Relaxed structures from a DFT study of Cu at the coincidence interface of Al(111) with Al2-terminated α-Al2O3(0001)

They can include metastable forms and reference structures, such as a clean host or a free molecule. Learned potentials proposed many of the starting structures, and made any amorphous part.

A slab (Al112CuO48), relaxed in r2SCAN with the first 32 atoms held:
161
Lattice="8.4746 4.8928 0 -8.4746 4.8928 0 0 0 36.12" pbc="T T F"
O -1.29 0.753 14.397
O -5.527 3.199 14.397
O -2.948 3.176 14.397
O 2.947 3.199 14.397
O -0.02 3.4 14.397
O -7.185 5.623 14.397
O -1.29 5.645 14.397
O 1.29 5.623 14.397
O -4.257 5.846 14.397
O 4.218 5.846 14.397
O -2.948 8.069 14.397
O -0.02 8.293 14.397
Al 1.406 2.443 15.181
Al -2.832 4.889 15.181
Al 5.643 4.889 15.181
Al 1.406 7.336 15.181
Al 4.231 2.443 15.699
Al -0.007 4.889 15.699
Al 8.468 4.889 15.699
Al 4.231 7.336 15.699
Al 1.406 2.443 17.78
Al -2.832 4.889 17.78
Al 5.643 4.889 17.78
Al 1.406 7.336 17.78
Al -1.419 2.443 18.053
Al -5.656 4.889 18.053
Al 2.818 4.889 18.053
Al -1.419 7.336 18.053
Al 4.231 2.443 18.189
Al -0.007 4.889 18.189
Al 8.468 4.889 18.189
Al 4.231 7.336 18.189
Cu -0.1 1.883 5.201
Al 2.311 1.871 5.309
Al -3.802 7.534 6.39
Al 4.255 6.934 6.464
Al 0 0.04 6.685
Al -1.373 2.487 7.181
Al 2.806 4.772 7.192
Al -1.378 7.352 7.229
Al -5.587 4.952 7.269
O 4.314 3.912 7.931
O -7.161 4.135 7.924
O 5.528 6.539 7.92
O 2.927 6.564 7.94
O -4.237 3.962 7.977
O -1.375 4.085 7.989
O 1.38 4.076 8
O 7.204 4.179 8.017
O -2.945 6.547 7.972
O 0.004 6.491 7.962
O 0.007 1.48 8.062
O 2.869 1.657 8.119
Al 1.407 7.33 8.741
Al 1.401 2.458 8.827
Al -2.813 4.86 8.758
Al 5.656 4.886 8.795
Al -0.004 4.894 8.983
Al -4.253 2.461 9.215
Al -4.259 7.299 9.229
Al -0.004 0.015 9.339
O 0.128 3.188 10.111
O -2.856 3.373 10.123
O 5.646 3.392 10.105
O -4.12 5.632 10.139
O -1.541 5.627 10.082
O 4.348 5.635 10.087
O 6.924 5.644 10.139
O 1.405 5.859 10.075
O 0.118 8.11 10.138
O 2.699 8.089 10.094
O 1.39 0.928 10.186
O 2.729 3.185 10.156
Al -1.409 2.471 10.88
Al -5.648 4.884 10.906
Al 2.799 4.9 10.862
Al -1.417 7.309 10.868
Al 1.407 2.45 11.424
Al -2.829 4.891 11.386
Al 5.64 4.89 11.42
Al 1.401 7.329 11.384
O 2.813 6.382 12.246
O -2.715 1.691 12.267
O -0.127 1.707 12.273
O -1.427 3.936 12.253
O -6.94 4.126 12.271
O -4.362 4.147 12.262
O 1.528 4.147 12.263
O 4.12 4.154 12.266
O -5.66 6.382 12.279
O -2.704 6.585 12.256
O -0.126 6.591 12.251
O -1.425 8.83 12.264
Al 4.234 2.445 13.014
Al -0.01 4.891 13.007
Al 4.229 7.336 13.013
Al -0.003 9.78 13.018
Al -1.422 2.44 13.543
Al 2.819 4.889 13.538
Al -1.418 7.337 13.537
Al -5.656 4.889 13.55
Al 2.796 1.626 20.375
Al 0.007 1.657 20.374
Al -4.23 4.103 20.375
Al -1.442 4.072 20.375
Al 1.427 4.059 20.379
Al 4.245 4.103 20.374
Al 7.033 4.072 20.375
Al -2.81 6.505 20.379
Al 0.007 6.549 20.374
Al 2.796 6.519 20.375
Al 5.664 6.505 20.379
Al 1.427 8.952 20.379
Al -1.414 0.819 22.7
Al -5.651 3.266 22.7
Al -2.832 3.251 22.698
Al -0.015 3.262 22.698
Al 2.823 3.266 22.7
Al -7.069 5.697 22.698
Al -4.252 5.709 22.698
Al -1.414 5.712 22.7
Al 1.406 5.697 22.698
Al 4.223 5.708 22.698
Al -2.832 8.143 22.698
Al -0.015 8.155 22.698
Al -1.418 2.445 25.02
Al 1.407 2.444 25.034
Al 4.231 2.444 25.029
Al -5.656 4.892 25.02
Al -2.83 4.891 25.034
Al -0.007 4.891 25.029
Al 2.819 4.892 25.02
Al 5.644 4.891 25.034
Al 8.468 4.891 25.029
Al -1.418 7.338 25.02
Al 1.407 7.337 25.034
Al 4.231 7.337 25.029
Al -2.827 1.634 27.343
Al -0.009 1.63 27.342
Al -7.065 4.08 27.343
Al -4.247 4.077 27.342
Al -1.416 4.072 27.343
Al 1.41 4.08 27.343
Al 4.228 4.077 27.342
Al -5.653 6.519 27.343
Al -2.827 6.527 27.343
Al -0.009 6.523 27.342
Al 2.821 6.519 27.343
Al -1.416 8.965 27.343
Al 1.405 0.817 29.687
Al -2.832 3.264 29.687
Al -0.002 3.261 29.682
Al 2.82 3.257 29.689
Al 5.643 3.264 29.687
Al -4.239 5.708 29.682
Al -1.417 5.704 29.689
Al 1.405 5.71 29.687
Al 4.236 5.708 29.682
Al 7.057 5.704 29.689
Al -0.002 8.154 29.682
Al 2.82 8.15 29.689

A slab (Al112O48), relaxed in r2SCAN with the first 32 atoms held:
160
Lattice="8.4746 4.8928 0 -8.4746 4.8928 0 0 0 36.12" pbc="T T F"
O -1.29 0.753 14.397
O -5.527 3.199 14.397
O -2.948 3.176 14.397
O 2.947 3.199 14.397
O -0.02 3.4 14.397
O -7.185 5.623 14.397
O -1.29 5.645 14.397
O 1.29 5.623 14.397
O -4.257 5.846 14.397
O 4.218 5.846 14.397
O -2.948 8.069 14.397
O -0.02 8.293 14.397
Al 1.406 2.443 15.181
Al -2.832 4.889 15.181
Al 5.643 4.889 15.181
Al 1.406 7.336 15.181
Al 4.231 2.443 15.699
Al -0.007 4.889 15.699
Al 8.468 4.889 15.699
Al 4.231 7.336 15.699
Al 1.406 2.443 17.78
Al -2.832 4.889 17.78
Al 5.643 4.889 17.78
Al 1.406 7.336 17.78
Al -1.419 2.443 18.053
Al -5.656 4.889 18.053
Al 2.818 4.889 18.053
Al -1.419 7.336 18.053
Al 4.231 2.443 18.189
Al -0.007 4.889 18.189
Al 8.468 4.889 18.189
Al 4.231 7.336 18.189
Al 2.391 1.785 5.512
Al 5.082 6.202 6.044
Al -3.762 7.45 6.449
Al 0.293 0.211 6.492
Al -1.423 2.473 7.263
Al -5.521 4.907 7.315
Al 2.893 4.923 7.295
Al -1.331 7.448 7.275
O 0.036 1.532 7.921
O 4.311 3.896 7.949
O -7.15 4.159 7.925
O -4.186 3.991 8.014
O -1.346 4.093 7.961
O 1.431 4.115 7.968
O 0.012 6.509 7.955
O 5.559 6.46 7.961
O -2.914 6.567 7.976
O 2.867 6.562 8.022
O 2.892 1.67 8.1
O 7.183 4.163 8.099
Al 1.426 2.491 8.796
Al -2.784 4.867 8.766
Al 1.408 7.344 8.759
Al 5.669 4.846 8.867
Al 0.027 4.914 8.972
Al 4.205 7.345 9.096
Al 8.469 4.889 9.276
Al -4.255 7.3 9.252
O 1.384 0.938 10.139
O 0.133 3.186 10.071
O -2.839 3.37 10.106
O 5.636 3.38 10.143
O -1.533 5.628 10.075
O 4.356 5.62 10.101
O 6.95 5.648 10.146
O 1.382 5.848 10.105
O 0.126 8.107 10.143
O 2.696 8.095 10.095
O 2.726 3.189 10.153
O -4.119 5.646 10.15
Al -1.406 2.472 10.866
Al -5.654 4.881 10.888
Al 2.8 4.909 10.864
Al -1.407 7.306 10.874
Al 1.407 2.449 11.405
Al -2.831 4.883 11.381
Al 5.639 4.897 11.443
Al 1.405 7.331 11.382
O -1.422 3.935 12.248
O -2.712 1.693 12.274
O -0.121 1.712 12.266
O -6.94 4.133 12.268
O -4.36 4.146 12.262
O 1.526 4.141 12.262
O 4.118 4.152 12.278
O -5.665 6.381 12.27
O 2.812 6.382 12.251
O -2.7 6.578 12.262
O -0.128 6.596 12.258
O -1.425 8.833 12.272
Al -0.008 4.892 13
Al 8.473 4.891 13.011
Al -4.241 7.332 13.009
Al 4.228 7.338 13.006
Al -1.421 2.442 13.536
Al -5.656 4.889 13.54
Al 2.819 4.887 13.535
Al -1.418 7.337 13.537
Al 2.796 1.626 20.375
Al 0.007 1.657 20.374
Al -4.23 4.103 20.374
Al -1.442 4.072 20.375
Al 1.427 4.059 20.378
Al 4.245 4.103 20.374
Al 7.033 4.072 20.375
Al -2.81 6.505 20.378
Al 0.007 6.55 20.374
Al 2.796 6.518 20.375
Al 5.665 6.505 20.378
Al 1.427 8.952 20.378
Al -1.414 0.819 22.699
Al -5.651 3.266 22.699
Al -2.832 3.251 22.698
Al -0.015 3.262 22.697
Al 2.824 3.266 22.699
Al -7.069 5.697 22.698
Al -4.252 5.709 22.697
Al -1.414 5.712 22.699
Al 1.406 5.697 22.698
Al 4.223 5.709 22.697
Al -2.831 8.143 22.698
Al -0.015 8.155 22.697
Al -1.418 2.445 25.02
Al 1.407 2.445 25.034
Al 4.231 2.444 25.028
Al -5.656 4.892 25.02
Al -2.83 4.891 25.034
Al -0.006 4.891 25.028
Al 2.819 4.892 25.02
Al 5.644 4.891 25.034
Al 8.468 4.891 25.028
Al -1.418 7.338 25.02
Al 1.407 7.337 25.034
Al 4.231 7.337 25.028
Al -2.827 1.634 27.342
Al -0.01 1.631 27.342
Al -7.065 4.08 27.342
Al -4.247 4.077 27.342
Al -1.416 4.072 27.343
Al 1.41 4.08 27.342
Al 4.228 4.077 27.342
Al -5.653 6.519 27.343
Al -2.827 6.526 27.342
Al -0.009 6.523 27.342
Al 2.821 6.519 27.343
Al -1.416 8.965 27.343
Al 1.405 0.818 29.686
Al -2.832 3.264 29.686
Al -0.001 3.262 29.681
Al 2.82 3.258 29.688
Al 5.643 3.263 29.686
Al -4.239 5.708 29.681
Al -1.417 5.704 29.688
Al 1.406 5.71 29.686
Al 4.236 5.708 29.681
Al 7.057 5.704 29.688
Al -0.002 8.154 29.681
Al 2.82 8.151 29.688
